Relaxed crystal structures

Sc3Te4 (Cmmm), relaxed in r2SCAN:
{"group": "Cmmm", "cell": {"a": 8.378, "b": 11.549, "c": 4.13}, "sites": [["Sc", "2a", 0, 0, 0], ["Sc", "4f", 0.25, 0.25, 0.5], ["Te", "4h", 0.2489, 0, 0.5], ["Te", "4i", 0, 0.2562, 0]]}

Y3Se4 (Cmmm), relaxed in r2SCAN:
{"group": "Cmmm", "cell": {"a": 8.182, "b": 11.334, "c": 4.075}, "sites": [["Y", "2a", 0, 0, 0], ["Y", "4f", 0.25, 0.25, 0.5], ["Se", "4h", 0.2453, 0, 0.5], ["Se", "4i", 0, 0.2549, 0]]}

Y3S4 (Cmmm), relaxed in r2SCAN:
{"group": "Cmmm", "cell": {"a": 7.84, "b": 10.912, "c": 3.934}, "sites": [["Y", "2a", 0, 0, 0], ["Y", "4f", 0.25, 0.25, 0.5], ["S", "4h", 0.241, 0, 0.5], ["S", "4i", 0, 0.2521, 0]]}

Ac3S4 (Cmmm), relaxed in r2SCAN:
{"group": "Cmmm", "cell": {"a": 8.659, "b": 12.087, "c": 4.381}, "sites": [["Ac", "2a", 0, 0, 0], ["Ac", "4f", 0.25, 0.25, 0.5], ["S", "4h", 0.2315, 0, 0.5], ["S", "4i", 0, 0.248, 0]]}

Lu3Te4 (Cmmm), relaxed in r2SCAN:
{"group": "Cmmm", "cell": {"a": 8.591, "b": 11.895, "c": 4.243}, "sites": [["Lu", "2a", 0, 0, 0], ["Lu", "4f", 0.25, 0.25, 0.5], ["Te", "4h", 0.2506, 0, 0.5], ["Te", "4i", 0, 0.2568, 0]]}
